Relaxed structures from a DFT study of interstitial H in amorphous In-Ga-Zn oxide (In:Ga:Zn = 1:3:6)

They can include metastable forms and reference structures, such as a clean host or a free molecule. Learned potentials proposed many of the starting structures, and made any amorphous part.

A periodic cell (Ga21HIn7O84Zn42, charge -1), relaxed in HSE06:
155
Lattice="12.3624 0 0 0 12.3624 0 0 0 12.3624" pbc="T T T"
O 4.154 10.643 0.023
Zn 10.552 8.267 0.067
Zn 11.29 3.051 0.279
Ga 6.754 4.061 0.474
In 2.84 8.067 0.47
O 8.722 8.486 0.74
Ga 5.544 9.566 0.707
Zn 10.645 12.239 0.747
O 7.38 2.356 0.818
O 7.834 5.479 0.786
Ga 1.168 0.799 0.946
O 6.609 11.092 0.892
Zn 6.135 0.784 1.014
Zn 8.404 10.413 0.996
O 0.044 11.688 1.105
Zn 3.471 5.246 1.229
O 2.502 3.564 1.254
Zn 9.83 5.43 1.284
O 5.294 4.607 1.523
O 12.054 5.399 1.464
O 2.819 0.543 1.594
O 9.965 3.502 1.556
Ga 3.298 11.158 1.584
O 4.497 8.46 1.731
O 11.636 8.603 1.701
O 2.034 9.779 1.686
O 0.123 2.102 1.754
O 9.225 0.406 1.929
Ga 0.392 7.062 1.86
Ga 8.779 2.251 2.037
Ga 0.265 10.118 2.015
O 2.33 6.606 2.067
Zn 0.858 4.074 2.257
Zn 3.761 2.361 2.44
Zn 8.522 7.918 2.584
O 5.435 1.258 2.723
Ga 6.077 5.632 2.817
O 9.669 6.379 3.111
O 6.774 7.295 3.091
O 4.368 10.956 3.052
O 8.697 9.873 3.179
O 7.295 4.422 3.482
Ga 12.229 1.905 3.62
H 2.429 2.354 3.558
Zn 4.178 9.1 3.573
O 8.318 2.032 3.833
O 0.389 7.123 3.778
O 12.145 10.281 3.811
In 8.981 12.357 3.936
O 0.179 3.663 4.042
Zn 2.391 6.66 4.006
Ga 5.15 12.306 4.01
Zn 6.446 2.69 4.124
O 4.593 3.245 4.097
O 0.966 0.523 4.192
Ga 8.556 5.436 4.292
O 4.883 6.025 4.29
Zn 10.323 9.505 4.254
O 10.751 1.283 4.486
Zn 11.139 6.385 4.585
Zn 0.713 8.843 4.647
Zn 7.338 9.975 4.591
O 6.927 11.929 4.613
Ga 2.518 1.358 4.83
O 2.705 8.468 4.775
O 5.638 9.13 4.871
Ga 6.092 7.293 5.022
Zn 11.884 11.919 5.106
Ga 4.133 4.545 5.191
O 2.468 5.223 5.223
O 3.994 0.443 5.335
Zn 9.569 2.678 5.31
O 9.839 4.614 5.316
O 10.005 11.17 5.282
O 7.711 6.51 5.491
O 10.446 8.058 5.525
In 0.857 4.209 5.951
O 6.716 2.273 6.063
O 1.804 2.369 6.212
Zn 7.132 0.442 6.444
O 12.013 5.862 6.46
O 7.788 9.471 6.51
Zn 8.629 7.739 6.606
Ga 2.602 8.588 6.636
O 0.75 9.093 6.66
O 5.562 7.424 6.81
O 12.315 12.098 7.042
O 4.506 4.246 7.052
Zn 10.24 5.156 7.147
In 5.638 9.505 7.133
Zn 9.33 10.562 7.061
O 9.76 2.482 7.238
O 3.54 9.955 7.334
Ga 6.071 3.232 7.432
In 11.451 7.832 7.448
O 5.942 11.611 7.504
Zn 1.131 1.211 7.644
O 2.735 7.09 7.639
O 8.676 12.325 7.58
Zn 4.441 6.216 7.678
Zn 10.539 0.776 7.893
Ga 0.208 10.503 7.891
Zn 4.473 0.386 8.04
O 9.663 6.878 7.983
O 10.85 9.807 8.123
O 1.265 4.255 8.15
O 7.433 4.271 8.153
Zn 2.971 3.269 8.28
Zn 1.277 6.135 8.327
O 2.846 1.358 8.517
Ga 8.929 3.267 8.657
O 12.089 1.836 8.842
O 5.543 2.084 8.764
Zn 7.359 11.526 8.86
O 10.281 4.498 9.068
O 12.358 7.139 9.249
O 5.402 9.113 9.244
Zn 12.085 3.692 9.335
In 3.326 10.046 9.444
O 1.218 10.254 9.355
Zn 6.926 5.477 9.531
O 5.023 5.941 9.504
O 8.428 10.018 9.498
O 10.613 12.094 9.669
O 4.098 11.87 9.845
Zn 9.832 6.356 9.923
Zn 7.164 8.723 10.026
O 8.265 2.4 10.129
Ga 10.156 10.314 10.084
O 7.915 6.889 10.262
Ga 6.353 2.038 10.429
O 3.207 3.485 10.358
O 7.038 0.154 10.509
Zn 12.144 0.848 10.483
Zn 3.264 1.194 10.512
Zn 4.673 7.637 10.528
Zn 0.693 8.559 10.477
Ga 4.407 4.766 10.806
O 2.903 8.515 10.766
In 9.062 0.617 10.883
O 11.255 9.204 10.946
O 6.118 3.973 11.066
O 0.099 3.962 11.292
Zn 5.365 11.769 11.299
O 1.458 1.243 11.506
O 5.074 1.398 11.708
O 10.776 1.393 11.823
Zn 1.861 3.271 11.76
Zn 12.254 5.827 11.775
O 10.38 6.354 11.811
O 6.127 8.374 11.78
O 3.823 6.109 11.896
O 9.484 11.18 11.93
Zn 7.625 7.12 12.216
O 0.896 7.414 12.282

A periodic cell (Ga21HIn7O84Zn42, charge -1), relaxed in r2SCAN:
155
Lattice="12.3624 0 0 0 12.3624 0 0 0 12.3624" pbc="T T T"
Zn 10.529 8.311 0.092
O 4.098 10.722 0.182
Zn 11.245 2.998 0.307
Ga 6.641 3.873 0.411
In 2.628 8.437 0.653
Zn 10.683 12.174 0.728
O 7.48 2.289 0.846
O 8.7 8.397 0.783
Ga 5.502 9.593 0.801
Ga 1.242 1.005 0.9
O 7.407 5.467 0.934
O 2.497 3.591 0.99
Zn 8.399 10.351 1.04
Zn 6.245 0.742 1.147
Zn 3.554 5.287 1.149
O 6.617 11.079 1.071
O 0.135 11.846 1.094
Zn 10.062 5.542 1.356
O 12.134 5.643 1.354
O 2.908 0.807 1.614
O 9.973 3.625 1.568
O 5.189 4.189 1.613
O 11.758 8.728 1.592
O 0.168 2.259 1.735
O 4.418 8.517 1.831
Ga 3.354 11.42 1.758
O 9.3 0.414 1.93
Ga 0.632 7.204 1.892
Ga 8.892 2.272 2.048
O 2.088 10.103 2.036
Ga 0.273 10.288 2.031
Zn 3.888 2.543 2.102
Zn 1.083 4.338 2.225
O 2.298 6.002 2.381
Ga 6.213 5.503 2.583
Zn 8.472 7.915 2.656
O 5.542 1.414 2.895
O 9.643 6.361 3.148
O 6.723 7.211 3.061
O 8.72 9.875 3.2
O 4.412 11.127 3.213
O 7.318 4.313 3.484
Ga 0.034 2.116 3.597
Zn 4.148 9.234 3.645
O 0.424 7.304 3.776
O 12.141 10.441 3.834
O 8.486 2.009 3.861
In 9.032 12.326 3.925
O 0.361 3.87 4.018
O 1.255 0.811 4.148
Zn 6.626 2.609 4.087
O 3.524 2.996 4.053
Zn 2.4 6.678 4.137
Ga 5.218 0.074 4.192
O 4.963 5.691 4.153
Ga 8.533 5.368 4.34
Zn 10.356 9.6 4.308
O 10.962 1.337 4.432
Zn 11.146 6.532 4.512
Zn 0.82 9.027 4.615
Zn 7.334 9.969 4.603
O 6.985 11.937 4.672
O 2.74 8.487 4.844
O 5.678 9.064 4.823
Ga 5.991 7.152 4.911
Ga 2.694 1.591 5.006
Zn 12.017 12.085 5.015
Ga 3.987 4.433 5.088
Zn 9.723 2.607 5.331
O 10.031 11.25 5.348
O 9.774 4.524 5.359
O 7.645 6.476 5.492
O 10.373 8.124 5.51
O 4.091 0.548 5.579
O 2.575 5.482 5.604
O 6.592 2.195 5.976
In 0.851 4.411 6.029
O 1.774 2.534 6.316
O 11.855 5.946 6.322
Zn 7.164 0.413 6.522
Zn 8.606 7.732 6.55
O 7.758 9.449 6.525
O 5.253 7.327 6.626
O 0.74 9.101 6.625
Ga 2.586 8.517 6.726
O 4.445 4.094 6.939
O 12.306 12.12 6.953
Zn 10.139 5.186 7.125
In 5.603 9.386 7.092
Zn 9.311 10.531 7.072
O 9.697 2.372 7.236
O 3.533 9.952 7.314
Ga 6.01 3.156 7.398
In 11.461 7.8 7.406
O 5.935 11.504 7.506
Zn 1.061 1.211 7.621
Zn 4.209 6.081 7.574
O 8.636 12.257 7.679
Ga 0.199 10.528 7.802
Zn 4.425 0.312 7.875
Zn 10.492 0.712 7.929
O 9.599 6.905 7.976
O 2.655 7.193 7.96
O 7.379 4.217 8.085
O 10.855 9.806 8.126
Zn 2.841 3.226 8.152
O 1.16 4.346 8.209
O 2.807 1.272 8.395
Ga 8.871 3.214 8.63
O 5.575 1.942 8.707
O 12.025 1.8 8.819
Zn 1.405 6.124 8.948
Zn 7.293 11.404 8.903
O 10.18 4.503 9.015
O 5.344 8.965 9.245
Zn 11.965 3.667 9.276
O 12.217 7.219 9.269
O 1.238 10.343 9.264
Zn 6.901 5.526 9.379
O 4.975 5.851 9.364
In 3.356 10.027 9.431
O 8.439 9.924 9.539
O 10.616 12.047 9.7
Zn 9.787 6.385 9.902
O 4.081 11.886 9.866
O 8.245 2.298 10.087
Zn 7.109 8.713 10.102
Ga 10.191 10.253 10.062
O 3.249 3.334 10.21
O 7.847 6.84 10.321
Zn 0.689 8.708 10.26
Zn 3.125 1.185 10.367
Ga 6.345 1.929 10.397
O 6.989 0.031 10.547
Zn 12.1 0.872 10.507
Zn 4.59 7.554 10.581
Ga 4.453 4.624 10.665
O 2.754 8.553 10.844
In 9.018 0.525 10.906
O 1.62 5.723 10.915
O 6.152 3.863 10.98
O 11.356 9.257 11.024
O 12.222 3.809 11.233
H 2.38 6.185 11.313
O 1.437 1.273 11.434
Zn 5.252 11.837 11.392
Zn 1.772 3.509 11.529
Zn 12.185 5.742 11.683
O 4.114 6.006 11.842
O 10.366 6.391 11.808
O 6.066 8.43 11.835
O 10.704 1.347 11.851
O 5.192 1.415 11.859
O 9.486 11.087 11.981
Zn 7.507 7.079 12.27

A periodic cell (Ga21HIn7O84Zn42, charge -1), relaxed in HSE06:
155
Lattice="12.3624 0 0 0 12.3624 0 0 0 12.3624" pbc="T T T"
Zn 10.534 8.313 0.082
O 4.118 10.751 0.175
Zn 11.244 2.982 0.311
Ga 6.624 3.861 0.419
In 2.627 8.44 0.648
Zn 10.662 12.193 0.741
O 8.704 8.379 0.782
Ga 5.5 9.606 0.781
Ga 1.233 0.99 0.908
O 7.492 2.31 0.88
O 7.375 5.46 0.933
O 2.489 3.586 0.999
Zn 8.396 10.327 1.046
O 6.625 11.066 1.092
O 0.114 11.846 1.097
Zn 6.285 0.735 1.166
Zn 3.552 5.275 1.159
Zn 10.097 5.542 1.368
O 12.151 5.654 1.353
O 2.901 0.8 1.606
O 9.985 3.63 1.576
O 5.183 4.184 1.628
O 11.764 8.731 1.579
O 0.166 2.245 1.738
Ga 3.363 11.42 1.75
O 4.41 8.546 1.812
Ga 0.647 7.214 1.885
O 9.301 0.44 1.961
O 2.085 10.117 1.996
Ga 0.274 10.287 2.018
Ga 8.897 2.297 2.076
Zn 3.885 2.535 2.11
Zn 1.091 4.352 2.238
O 2.305 6.004 2.389
Ga 6.222 5.487 2.593
Zn 8.462 7.899 2.655
O 5.548 1.408 2.905
O 6.712 7.198 3.059
O 9.653 6.358 3.153
O 8.715 9.845 3.206
O 4.398 11.133 3.218
O 7.335 4.308 3.487
Ga 0.041 2.121 3.597
Zn 4.165 9.238 3.641
O 0.429 7.322 3.764
O 12.151 10.441 3.822
O 8.496 2.018 3.886
In 9.021 12.346 3.934
O 0.367 3.869 4.021
O 1.261 0.821 4.148
Zn 6.632 2.606 4.098
O 3.536 2.992 4.066
Zn 2.39 6.686 4.14
Ga 5.212 0.074 4.191
O 4.991 5.672 4.18
Ga 8.551 5.359 4.338
Zn 10.36 9.61 4.29
O 10.974 1.351 4.439
Zn 11.155 6.557 4.515
Zn 0.836 9.038 4.61
Zn 7.331 9.971 4.608
O 6.983 11.938 4.665
O 2.749 8.491 4.845
O 5.681 9.049 4.828
Ga 6.012 7.142 4.915
Ga 2.694 1.598 5.009
Zn 12.02 12.09 5.001
Ga 3.987 4.432 5.096
O 10.028 11.261 5.319
Zn 9.742 2.612 5.352
O 9.777 4.525 5.373
O 7.676 6.485 5.471
O 10.391 8.145 5.516
O 4.084 0.545 5.571
O 2.571 5.473 5.586
O 6.57 2.19 5.987
In 0.854 4.424 6.021
O 1.76 2.547 6.301
O 11.861 5.952 6.318
Zn 7.145 0.404 6.522
Zn 8.617 7.734 6.549
O 7.759 9.446 6.527
O 5.322 7.319 6.646
O 0.747 9.107 6.62
Ga 2.581 8.522 6.723
O 4.443 4.098 6.947
O 12.306 12.113 6.942
Zn 9.32 10.533 7.042
Zn 10.147 5.2 7.131
In 5.609 9.377 7.093
O 9.683 2.365 7.255
O 3.545 9.934 7.319
Ga 6.002 3.153 7.406
In 11.466 7.809 7.399
O 5.927 11.491 7.504
Zn 1.034 1.228 7.593
Zn 4.246 6.099 7.579
O 8.632 12.244 7.659
Ga 0.207 10.528 7.791
Zn 4.423 0.314 7.872
Zn 10.48 0.707 7.936
O 2.671 7.18 7.928
O 9.618 6.918 7.979
Zn 2.83 3.233 8.145
O 7.369 4.202 8.105
O 10.862 9.817 8.115
O 1.147 4.348 8.196
O 2.789 1.276 8.36
Ga 8.864 3.209 8.641
O 5.567 1.943 8.716
O 12.02 1.794 8.823
Zn 1.417 6.128 8.933
Zn 7.302 11.391 8.889
O 10.17 4.498 9.014
O 12.256 7.254 9.233
O 5.346 8.97 9.241
O 1.255 10.352 9.243
Zn 11.961 3.662 9.277
Zn 6.876 5.483 9.427
O 4.961 5.846 9.383
In 3.368 10.025 9.424
O 8.435 9.914 9.547
O 10.583 12.048 9.705
Zn 9.765 6.371 9.906
O 4.048 11.895 9.858
Ga 10.185 10.25 10.038
O 8.243 2.288 10.095
Zn 7.107 8.691 10.095
O 3.235 3.325 10.211
Zn 0.686 8.736 10.248
Zn 3.034 1.159 10.313
O 7.838 6.821 10.326
Ga 6.35 1.926 10.397
O 6.987 0.023 10.525
Zn 12.067 0.876 10.514
Zn 4.584 7.553 10.595
Ga 4.431 4.614 10.671
In 8.998 0.508 10.916
O 1.617 5.728 10.9
O 2.771 8.581 10.851
O 6.138 3.869 10.987
O 11.343 9.266 11.007
O 12.222 3.799 11.236
H 2.383 6.161 11.311
O 1.411 1.259 11.441
Zn 5.231 11.877 11.374
Zn 1.768 3.499 11.541
Zn 12.195 5.729 11.689
O 10.674 1.348 11.848
O 4.083 5.991 11.842
O 10.382 6.392 11.802
O 6.063 8.427 11.833
O 5.261 1.424 11.892
O 9.473 11.097 12.001
Zn 7.501 7.073 12.276

A periodic cell (Ga21In7O84Zn42), relaxed in r2SCAN:
154
Lattice="12.3624 0 0 0 12.3624 0 0 0 12.3624" pbc="T T T"
Zn 10.476 8.3 0.025
Zn 11.188 2.978 0.25
O 4.215 10.741 0.233
Ga 6.737 3.828 0.403
Zn 2.829 5.621 0.483
In 3.027 8.639 0.628
Zn 10.75 12.108 0.722
O 7.543 2.195 0.767
O 8.713 8.405 0.81
Ga 1.233 0.997 0.896
O 7.543 5.422 0.929
Ga 5.711 9.689 0.865
Zn 6.202 0.769 1.123
O 2.378 3.817 1.085
O 0.194 11.808 1.144
Zn 8.514 10.404 1.173
O 6.736 11.173 1.183
Zn 9.752 5.474 1.299
O 12.051 5.544 1.388
O 12.023 8.672 1.354
O 9.954 3.567 1.544
O 5.255 4.093 1.505
O 2.929 0.9 1.576
O 0.128 2.201 1.774
O 2.219 6.999 1.81
Ga 3.416 11.525 1.752
O 4.647 8.629 1.926
O 2.198 10.09 1.92
O 9.409 0.331 2.002
Ga 8.934 2.158 1.998
Ga 0.325 7.106 2.044
Ga 0.383 10.241 2.046
Zn 3.874 2.74 2.064
Zn 0.804 4.148 2.19
Ga 6.053 5.473 2.5
Zn 8.442 7.89 2.663
O 5.558 1.419 2.885
O 6.714 7.121 3.051
O 9.545 6.315 3.159
O 8.766 9.804 3.227
O 4.358 11.223 3.268
O 7.081 4.383 3.61
Ga 0.03 2.026 3.662
Zn 4.127 9.362 3.702
O 8.517 2.053 3.819
Zn 2.614 6.699 3.798
O 12.191 10.284 3.817
O 4.686 5.838 3.944
O 0.331 7.113 3.865
In 9.111 0.012 4.023
O 3.526 3.004 4.034
Zn 6.632 2.591 4.06
O 0.295 3.8 4.056
Ga 5.266 0.127 4.217
O 1.288 0.755 4.172
Ga 8.332 5.456 4.369
Zn 10.371 9.501 4.361
O 10.966 1.283 4.535
Zn 11.025 6.321 4.601
Zn 7.396 9.988 4.623
O 2.728 8.447 4.725
Zn 0.777 8.827 4.708
O 7.038 11.948 4.678
Ga 5.853 7.21 4.816
O 5.714 9.12 4.808
Ga 2.726 1.595 5.011
Ga 3.938 4.481 5.034
Zn 12.079 11.975 5.031
Zn 9.719 2.696 5.294
O 9.64 4.625 5.348
O 2.471 5.532 5.342
O 10.111 11.171 5.352
O 10.363 8.015 5.547
O 4.14 0.59 5.616
O 7.432 6.531 5.58
O 6.642 2.188 5.962
In 0.9 4.413 6.062
O 1.813 2.53 6.334
O 11.8 5.805 6.408
O 4.812 7.411 6.428
Zn 7.184 0.421 6.532
O 7.762 9.433 6.548
Zn 8.599 7.697 6.579
Ga 2.824 8.247 6.636
O 0.825 8.89 6.664
O 4.486 4.157 6.839
O 0.106 12.001 6.938
In 5.607 9.419 7.06
Zn 9.368 10.475 7.077
O 9.726 2.381 7.193
Zn 10.06 5.138 7.166
Ga 6.021 3.173 7.348
O 3.521 9.844 7.263
In 11.525 7.671 7.461
O 5.947 11.51 7.512
Zn 1.121 1.151 7.619
Zn 4.279 6.029 7.646
O 8.688 12.226 7.626
Ga 0.323 10.384 7.744
Zn 4.44 0.333 7.904
Zn 10.51 0.71 7.917
O 9.597 6.889 8.012
O 7.409 4.19 8.074
O 2.675 7.073 8.052
O 10.931 9.739 8.1
Zn 2.829 3.219 8.257
O 1.23 4.367 8.273
O 2.831 1.295 8.482
Ga 8.882 3.156 8.616
O 5.579 1.966 8.674
O 12.044 1.777 8.763
Zn 7.35 11.387 8.863
O 10.161 4.46 9.043
Zn 11.973 3.663 9.217
O 5.358 8.874 9.206
Zn 1.541 6.069 9.26
O 1.264 10.222 9.278
O 5.066 5.791 9.371
O 12.228 7.087 9.364
In 3.355 9.935 9.368
Zn 6.986 5.428 9.456
O 8.484 9.906 9.494
O 10.628 12.028 9.68
O 4.052 11.801 9.839
Zn 9.788 6.35 9.925
Ga 10.258 10.216 9.957
O 8.278 2.21 10.052
Zn 7.149 8.706 10.083
O 3.303 3.382 10.309
Zn 0.676 8.627 10.275
Ga 6.376 1.905 10.355
O 7.848 6.832 10.354
Zn 12.116 0.897 10.477
Zn 3.218 1.185 10.459
O 7.001 12.348 10.515
Zn 4.661 7.505 10.565
Ga 4.554 4.634 10.753
In 9.032 0.452 10.929
O 6.257 3.828 10.963
O 2.767 8.539 10.951
O 11.349 9.227 10.997
O 12.171 3.755 11.191
O 1.645 5.744 11.225
Zn 5.283 11.782 11.301
O 1.452 1.301 11.443
Zn 1.726 3.546 11.491
Zn 12.136 5.71 11.657
O 5.151 1.373 11.76
O 10.326 6.353 11.844
O 6.135 8.529 11.844
O 10.733 1.282 11.858
O 4.449 6.06 11.927
O 9.515 11.051 12.019
Zn 7.475 7.089 12.293
